Relaxed surfaces of Fe3Pt (Pm-3n)

Miller indices refer to the conventional cell with roughly a = 4.7 Å. A slab's termination, or an adsorbate's site, needn't be the most stable one. Unless it was free, the lattice is the bulk crystal's, which may come from another functional.

A (100) slab (18 Fe and 6 Pt atoms, net moment 56.5 μB), relaxed in r2SCAN with the first 8 atoms held:
24
Lattice="4.7237 0 0 0 4.7237 0 0 0 27.2102" pbc="T T F"
Fe 0 2.362 11.834
Fe 1.181 0 13.015
Fe 3.543 0 13.015
Pt 2.362 2.362 13.015
Fe 0 2.362 14.196
Pt 0 0 15.376
Fe 2.362 1.181 15.376
Fe 2.362 3.543 15.376
Fe 0 2.362 7.177
Pt 2.362 2.362 8.22
Fe 1.184 0 8.34
Fe 3.54 0 8.34
Fe 0 2.362 9.453
Fe 2.362 1.185 10.641
Fe 2.362 3.539 10.641
Pt 0 0 10.668
Fe 0 2.362 16.616
Fe 1.183 0 17.7
Fe 3.541 0 17.7
Pt 2.362 2.362 17.716
Fe 0 2.362 19.1
Pt 0 0 20.021
Fe 2.362 1.17 19.963
Fe 2.362 3.554 19.963

A (100) slab (36 Fe and 12 Pt atoms, net moment 113.2 μB), relaxed in r2SCAN with the first 18 atoms held:
48
Lattice="4.7237 0 0 0 9.4474 0 0 0 28.3911" pbc="T T F"
Fe 2.362 0 11.834
Fe 2.362 4.724 11.834
Fe 0 1.181 13.015
Pt 2.362 2.362 13.015
Fe 0 3.543 13.015
Fe 0 5.905 13.015
Pt 2.362 7.086 13.015
Fe 0 8.266 13.015
Fe 2.362 0 14.196
Fe 2.362 4.724 14.196
Pt 0 0 15.376
Fe 1.181 2.362 15.376
Fe 3.543 2.362 15.376
Pt 0 4.724 15.376
Fe 1.181 7.086 15.376
Fe 3.543 7.086 15.376
Fe 2.362 0 16.557
Fe 2.362 4.724 16.557
Fe 2.362 0 7.175
Fe 0 1.159 8.345
Pt 2.362 2.335 8.32
Pt 2.362 7.112 8.32
Fe 0 8.289 8.345
Fe 0 3.507 8.424
Fe 0 5.941 8.424
Fe 2.362 4.724 9.281
Fe 2.362 0 9.458
Pt 0 0 10.68
Fe 1.181 2.363 10.672
Fe 3.543 2.363 10.672
Pt 0 4.724 10.668
Fe 1.181 7.084 10.672
Fe 3.543 7.084 10.672
Fe 0 1.185 17.727
Pt 2.362 2.352 17.713
Fe 0 3.55 17.728
Fe 0 5.898 17.728
Pt 2.362 7.095 17.713
Fe 0 8.263 17.727
Fe 2.362 4.724 18.924
Fe 2.362 0 19.105
Pt 0 0 20.037
Fe 1.175 2.4 19.998
Fe 3.548 2.4 19.998
Fe 1.175 7.047 19.998
Fe 3.548 7.047 19.998
Pt 0 4.724 20.171
Fe 2.362 4.724 21.207

A (110) slab (48 Fe and 16 Pt atoms, net moment 152.2 μB), relaxed in r2SCAN:
64
Lattice="4.7237 0 0 0 13.3607 0 0 0 27.5807" pbc="T T F"
Fe 3.543 5.01 7.53
Fe 1.181 11.691 7.53
Fe 0.043 0.896 8.005
Fe 2.405 2.444 8.005
Fe 4.681 7.576 8.005
Fe 2.319 9.124 8.005
Pt 2.428 0.06 8.743
Pt 0.066 3.28 8.743
Pt 2.296 6.741 8.743
Pt 4.657 9.96 8.743
Fe 2.348 4.168 9.589
Fe 0.014 5.853 9.589
Fe 2.376 10.848 9.589
Fe 4.71 12.533 9.589
Fe 1.25 1.646 10.494
Fe 3.612 1.694 10.494
Fe 3.474 8.326 10.494
Fe 1.112 8.375 10.494
Fe 0.013 4.173 11.276
Fe 2.348 5.847 11.276
Fe 4.71 10.854 11.276
Fe 2.375 12.528 11.276
Pt 2.377 3.352 12.118
Pt 4.709 6.669 12.118
Pt 2.347 10.032 12.118
Pt 0.015 13.349 12.118
Fe 2.379 0.83 12.957
Fe 0.017 2.51 12.957
Fe 2.345 7.51 12.957
Fe 4.706 9.19 12.957
Fe 1.181 5.01 13.789
Fe 3.543 5.01 13.791
Fe 1.181 11.691 13.791
Fe 3.543 11.691 13.789
Fe 0.017 0.83 14.624
Fe 2.379 2.51 14.624
Fe 4.706 7.51 14.624
Fe 2.345 9.19 14.624
Pt 0.015 3.352 15.462
Pt 2.347 6.669 15.462
Pt 4.709 10.032 15.462
Pt 2.377 13.349 15.462
Fe 2.375 4.173 16.305
Fe 4.71 5.847 16.305
Fe 2.348 10.854 16.305
Fe 0.013 12.528 16.305
Fe 3.612 1.646 17.087
Fe 1.25 1.694 17.087
Fe 1.112 8.326 17.087
Fe 3.474 8.375 17.087
Fe 4.71 4.168 17.992
Fe 2.376 5.853 17.992
Fe 0.014 10.848 17.992
Fe 2.348 12.533 17.992
Pt 0.066 0.06 18.838
Pt 2.428 3.28 18.838
Pt 4.657 6.741 18.838
Pt 2.296 9.96 18.838
Fe 2.405 0.896 19.576
Fe 0.043 2.444 19.576
Fe 2.319 7.576 19.576
Fe 4.681 9.124 19.576
Fe 1.181 5.01 20.05
Fe 3.543 11.691 20.05

A (210) slab (60 Fe and 20 Pt atoms, net moment 189.3 μB), relaxed in r2SCAN:
80
Lattice="9.4474 0 0 0 10.5625 0 0 0 24.7825" pbc="T T F"
Pt 0 10.478 7.27
Fe 0 4.255 7.826
Fe 4.724 4.284 7.791
Fe 2.413 0.463 8.127
Fe 7.035 0.463 8.127
Pt 2.367 3.189 8.171
Pt 7.081 3.189 8.171
Fe 2.356 5.819 8.188
Fe 7.092 5.819 8.188
Fe 1.195 8.473 8.322
Fe 3.524 8.509 8.313
Fe 5.923 8.509 8.313
Fe 8.253 8.473 8.322
Fe 0 2.101 8.687
Fe 4.724 2.171 8.689
Pt 4.724 6.394 9.127
Pt 0 6.371 9.156
Fe 4.724 10.517 9.555
Fe 0 0.004 9.819
Fe 2.375 1.549 10.219
Fe 7.072 1.549 10.219
Fe 1.181 4.232 10.277
Fe 8.267 4.232 10.277
Fe 3.544 4.251 10.272
Fe 5.903 4.251 10.272
Fe 2.358 6.854 10.296
Fe 7.089 6.854 10.296
Pt 2.36 9.511 10.349
Pt 7.087 9.511 10.349
Fe 4.724 8.481 10.827
Fe 0 8.463 10.874
Pt 0 2.12 11.323
Pt 4.724 2.1 11.276
Fe 4.724 6.344 11.836
Fe 0 6.334 11.868
Fe 2.362 2.644 12.345
Fe 7.086 2.644 12.345
Fe 3.552 0.001 12.375
Fe 5.895 0.001 12.375
Pt 2.362 5.281 12.391
Pt 7.086 5.281 12.391
Fe 2.362 7.919 12.437
Fe 7.085 7.919 12.437
Fe 1.171 10.561 12.407
Fe 8.276 10.561 12.407
Fe 0 4.219 12.946
Fe 4.724 4.229 12.915
Pt 4.724 8.442 13.46
Pt 0 8.463 13.506
Fe 4.724 2.1 13.909
Fe 0 2.081 13.956
Pt 2.363 1.052 14.433
Pt 7.084 1.052 14.433
Fe 2.366 3.709 14.486
Fe 7.082 3.709 14.486
Fe 1.18 6.311 14.511
Fe 3.543 6.331 14.506
Fe 5.904 6.331 14.506
Fe 8.268 6.311 14.511
Fe 2.348 9.014 14.563
Fe 7.099 9.014 14.563
Fe 4.724 10.558 14.963
Fe 0 0.045 15.228
Pt 4.724 4.192 15.627
Pt 0 4.168 15.656
Fe 0 8.391 16.094
Fe 4.724 8.462 16.095
Fe 1.199 2.054 16.469
Fe 3.529 2.09 16.46
Fe 5.919 2.09 16.46
Fe 8.248 2.054 16.469
Fe 2.368 4.744 16.594
Fe 7.079 4.744 16.594
Pt 2.357 7.374 16.611
Pt 7.09 7.374 16.611
Fe 2.311 10.099 16.656
Fe 7.136 10.099 16.656
Fe 0 6.279 16.992
Fe 4.724 6.308 16.957
Pt 4.724 0.085 17.513

A (211) slab (36 Fe and 12 Pt atoms, net moment 113.8 μB), relaxed in r2SCAN:
48
Lattice="6.6803 0 0 0 8.1817 0 0 0 24.8265" pbc="T T F"
Fe 2.298 3.637 7.258
Fe 4.382 7.727 7.258
Fe 1.75 0.584 7.544
Fe 4.93 4.674 7.544
Pt 6.643 2.682 7.66
Pt 0.038 6.773 7.66
Fe 4.036 2.096 8.078
Fe 2.644 6.187 8.078
Fe 5.808 0.712 9.021
Fe 0.873 4.803 9.021
Fe 1.688 1.987 9.479
Fe 4.992 6.077 9.479
Pt 3.332 4.089 9.569
Pt 3.349 8.179 9.569
Fe 5.851 3.428 10
Fe 0.829 7.519 10
Fe 4.185 2.055 10.987
Fe 2.496 6.146 10.987
Pt 0.005 1.363 11.434
Fe 1.666 3.4 11.442
Pt 6.676 5.454 11.434
Fe 5.014 7.491 11.442
Fe 2.506 0.689 11.949
Fe 4.175 4.78 11.949
Fe 5.846 3.402 12.877
Fe 0.835 7.493 12.877
Fe 5.006 0.691 13.384
Pt 3.345 2.728 13.393
Fe 1.674 4.782 13.384
Pt 3.335 6.819 13.393
Fe 0.844 2.036 13.839
Fe 5.836 6.127 13.839
Fe 2.511 0.662 14.826
Fe 4.17 4.753 14.826
Pt 6.672 0.002 15.258
Fe 5.029 2.104 15.347
Pt 0.008 4.093 15.258
Fe 1.652 6.195 15.347
Fe 2.468 3.379 15.806
Fe 4.213 7.47 15.806
Fe 0.696 1.995 16.748
Fe 5.984 6.086 16.748
Pt 3.302 1.408 17.167
Pt 3.378 5.499 17.167
Fe 5.09 3.507 17.282
Fe 1.59 7.598 17.282
Fe 5.639 0.454 17.568
Fe 1.042 4.545 17.568

A (111) slab (48 Fe and 16 Pt atoms, net moment 152.6 μB), relaxed in r2SCAN:
64
Lattice="6.6803 0 0 0 11.5707 0 0 0 25.1289" pbc="T T F"
Pt 6.673 11.562 7.258
Fe 5.728 9.102 7.835
Fe 2.572 0.364 7.855
Fe 5.065 2.054 7.861
Fe 2.307 3.109 7.889
Fe 6.156 6.267 7.861
Fe 1.539 8.008 7.883
Pt 6.67 3.895 8.49
Pt 3.356 9.619 8.519
Fe 4.097 4.363 9.059
Fe 1.777 5.84 9.063
Fe 4.205 7.15 9.072
Fe 4.992 0.064 9.173
Fe 0.88 1.414 9.165
Fe 0.768 10.087 9.168
Pt 3.357 1.941 9.859
Pt 6.667 7.69 9.887
Fe 5.859 2.412 10.528
Fe 1.681 3.893 10.496
Fe 5.801 5.298 10.514
Fe 2.52 8.157 10.511
Fe 5.023 9.649 10.54
Fe 2.493 11.089 10.526
Pt 0 0.002 11.218
Pt 3.338 5.784 11.187
Fe 4.172 0.471 11.887
Fe 1.667 1.941 11.871
Fe 4.181 3.375 11.884
Fe 0.815 6.26 11.89
Fe 5.007 7.727 11.897
Fe 0.855 9.148 11.886
Pt 0.009 3.86 12.559
Pt 3.331 9.639 12.57
Fe 5.849 1.457 13.242
Fe 2.485 4.351 13.243
Fe 5.014 5.772 13.232
Fe 2.525 7.239 13.239
Fe 5.84 10.124 13.245
Fe 1.673 11.558 13.258
Pt 3.341 1.927 13.911
Pt 0.002 7.716 13.942
Fe 0.848 2.41 14.603
Fe 4.998 3.85 14.589
Fe 0.82 5.342 14.618
Fe 4.219 8.201 14.615
Fe 1.659 9.606 14.633
Fe 4.162 11.087 14.601
Pt 3.353 5.809 15.242
Pt 6.664 11.559 15.27
Fe 2.46 0.514 15.964
Fe 5.029 1.865 15.956
Fe 2.573 3.412 15.961
Fe 5.816 6.349 16.057
Fe 1.563 7.659 16.066
Fe 5.924 9.137 16.069
Pt 6.665 3.88 16.61
Pt 3.35 9.604 16.639
Fe 1.802 5.491 17.246
Fe 1.033 10.39 17.24
Fe 0.768 1.564 17.274
Fe 4.292 4.397 17.294
Fe 3.865 7.232 17.268
Fe 4.955 11.445 17.268
Pt 3.347 1.937 17.871

A (310) slab (42 Fe and 14 Pt atoms, net moment 133 μB), relaxed in r2SCAN:
56
Lattice="4.7237 0 0 0 14.9377 0 0 0 24.6764" pbc="T T F"
Fe 2.301 0.479 7.495
Fe 0.583 12.798 7.51
Fe 4.709 4.15 7.626
Pt 2.345 3.044 7.872
Pt 0.017 10.344 8.011
Fe 4.707 1.929 8.243
Fe 2.353 5.619 8.242
Fe 1.198 8.196 8.77
Fe 3.493 8.191 8.776
Fe 2.383 10.805 8.878
Fe 4.713 14.631 9
Pt 2.401 13.412 9.142
Pt 4.716 6.012 9.277
Fe 2.364 1.112 9.683
Fe 4.709 12.363 9.783
Fe 1.178 3.756 10.108
Fe 3.541 3.752 10.107
Fe 2.354 6.343 10.478
Fe 4.711 10.085 10.532
Pt 0.006 1.51 10.835
Pt 2.353 8.993 10.945
Fe 2.359 11.59 11.174
Fe 4.716 7.848 11.272
Fe 1.211 14.165 11.491
Fe 3.556 14.175 11.515
Fe 2.368 1.878 11.942
Fe 4.721 5.597 11.949
Pt 2.362 4.481 12.338
Pt 0 11.95 12.338
Fe 0.002 3.366 12.727
Fe 2.355 7.084 12.735
Fe 1.168 9.725 13.161
Fe 3.513 9.735 13.185
Fe 0.007 1.115 13.404
Fe 2.365 12.31 13.502
Pt 2.37 14.908 13.732
Pt 4.717 7.452 13.841
Fe 0.012 13.815 14.145
Fe 2.37 2.619 14.198
Fe 1.183 5.21 14.569
Fe 3.546 5.206 14.568
Fe 0.015 11.537 14.894
Fe 2.36 7.851 14.993
Pt 0.008 2.95 15.399
Pt 2.323 10.488 15.535
Fe 0.01 9.269 15.677
Fe 2.34 13.095 15.799
Fe 1.231 0.772 15.901
Fe 3.526 0.767 15.907
Fe 2.371 3.344 16.434
Fe 0.017 7.034 16.434
Pt 4.706 13.556 16.666
Pt 2.378 5.918 16.804
Fe 0.015 4.813 17.051
Fe 2.423 8.483 17.181
Fe 4.14 11.102 17.166

A (321) slab (54 Fe and 18 Pt atoms, net moment 170.9 μB), relaxed in r2SCAN:
72
Lattice="8.1817 0 0 2.7272 10.2044 0 0 0 24.9509" pbc="T T F"
Fe 3.277 1.486 7.23
Fe 7.614 9.221 7.363
Pt 1.251 2.94 7.528
Fe 2.267 5.261 7.537
Fe 0.78 0.341 7.593
Pt 5.406 2.993 7.565
Fe 7.433 4.677 7.682
Fe 6.315 7.141 7.83
Fe 3.368 7.713 8.286
Fe 4.804 5.371 8.437
Fe 8.88 6.854 8.582
Pt 5.452 9.422 8.587
Fe 7.435 1.799 8.672
Pt 9.663 9.414 8.655
Fe 4.757 0.906 8.975
Fe 3.411 3.512 9.052
Fe 2.064 1.643 9.65
Fe 8.797 4.247 9.633
Fe 7.551 8.352 9.947
Fe 6.144 3.29 10.002
Pt 2.699 5.839 9.992
Pt 6.81 5.854 9.991
Fe 4.728 7.484 10.234
Fe 3.447 10.017 10.284
Fe 6.157 0.524 10.865
Fe 10.231 8.201 10.915
Pt 4.1 2.171 11.211
Pt 8.183 2.185 11.192
Fe 4.766 4.747 11.245
Fe 6.141 9.818 11.161
Fe 2.033 3.826 11.527
Fe 8.861 6.385 11.553
Fe 7.497 4.557 12.173
Fe 6.124 7.117 12.168
Fe 2.051 1.077 12.446
Fe 3.404 6.212 12.505
Pt 4.091 8.747 12.475
Pt 8.182 8.747 12.475
Fe 7.512 0.172 12.783
Fe 6.139 2.732 12.778
Fe 4.776 0.904 13.398
Fe 3.421 3.463 13.424
Fe 0.688 2.541 13.705
Pt 9.536 5.118 13.74
Pt 5.453 5.104 13.759
Fe 10.222 7.675 13.79
Fe 6.132 9.293 14.036
Fe 7.479 6.764 14.086
Fe 4.735 7.476 14.667
Fe 3.454 10.01 14.717
Fe 7.493 3.999 14.949
Pt 2.756 1.449 14.959
Pt 6.826 1.434 14.96
Fe 8.813 9.141 15.004
Fe 4.839 3.042 15.318
Fe 3.391 5.646 15.301
Fe 2.043 3.777 15.899
Fe 8.88 6.383 15.976
Fe 6.202 5.49 16.279
Pt 6.7 8.079 16.296
Fe 4.757 0.435 16.368
Pt 2.73 8.071 16.364
Fe 0.65 1.918 16.514
Fe 4.813 9.78 16.665
Fe 7.321 0.148 17.121
Fe 6.203 2.611 17.269
Fe 3.188 2.027 17.414
Pt 4.204 4.349 17.423
Pt 8.23 4.296 17.386
Fe 4.674 6.948 17.358
Fe 8.749 8.272 17.588
Fe 2.177 5.803 17.721

A (221) slab (42 Fe and 14 Pt atoms, net moment 133.4 μB), relaxed in r2SCAN with the first 20 atoms held:
56
Lattice="6.6803 0 0 3.3402 10.0205 0 0 0 24.8483" pbc="T T F"
Fe 7.515 3.062 10.653
Pt 6.68 5.567 10.653
Fe 5.845 8.072 10.653
Fe 5.01 1.67 11.046
Fe 0.835 0.278 11.44
Fe 2.505 5.289 11.44
Pt 3.34 7.794 11.44
Fe 5.01 3.897 11.834
Pt 3.34 0 12.227
Fe 2.505 2.505 12.227
Fe 7.515 7.515 12.227
Fe 5.01 6.124 12.621
Pt 6.68 2.227 13.015
Fe 7.515 4.732 13.015
Fe 9.185 9.742 13.015
Fe 5.01 8.35 13.408
Fe 4.175 1.948 13.802
Pt 3.34 4.454 13.802
Fe 2.505 6.959 13.802
Fe 1.67 0.557 14.196
Fe 1.613 0.222 7.366
Fe 3.878 4.149 7.533
Pt 3.348 6.666 7.631
Fe 9.047 9.126 7.583
Fe 1.769 2.618 8.004
Fe 4.203 1.515 8.234
Fe 5.926 6.45 8.28
Pt 6.726 8.891 8.349
Fe 8.307 4.923 8.727
Pt 6.613 1.157 9.004
Fe 5.838 3.672 8.997
Fe 4.131 8.65 9.066
Fe 8.349 7.182 9.496
Fe 2.539 0.856 9.859
Pt 3.36 3.358 9.905
Fe 4.241 5.853 9.86
Fe 8.374 9.455 10.281
Fe 5.818 4.178 14.567
Pt 6.681 6.693 14.579
Fe 7.496 9.182 14.603
Fe 1.662 2.814 14.96
Pt 3.357 8.885 15.336
Fe 5.88 1.371 15.392
Fe 4.243 6.396 15.378
Fe 8.309 5.06 15.769
Pt 3.3 1.114 16.2
Fe 4.143 3.567 16.16
Fe 5.829 8.571 16.26
Fe 8.269 7.353 16.54
Pt 6.654 3.314 16.871
Fe 0.924 0.715 16.972
Fe 5.922 5.809 16.971
Fe 8.465 9.742 17.19
Fe 2.334 3.133 17.593
Pt 3.337 5.581 17.58
Fe 3.845 8.108 17.688
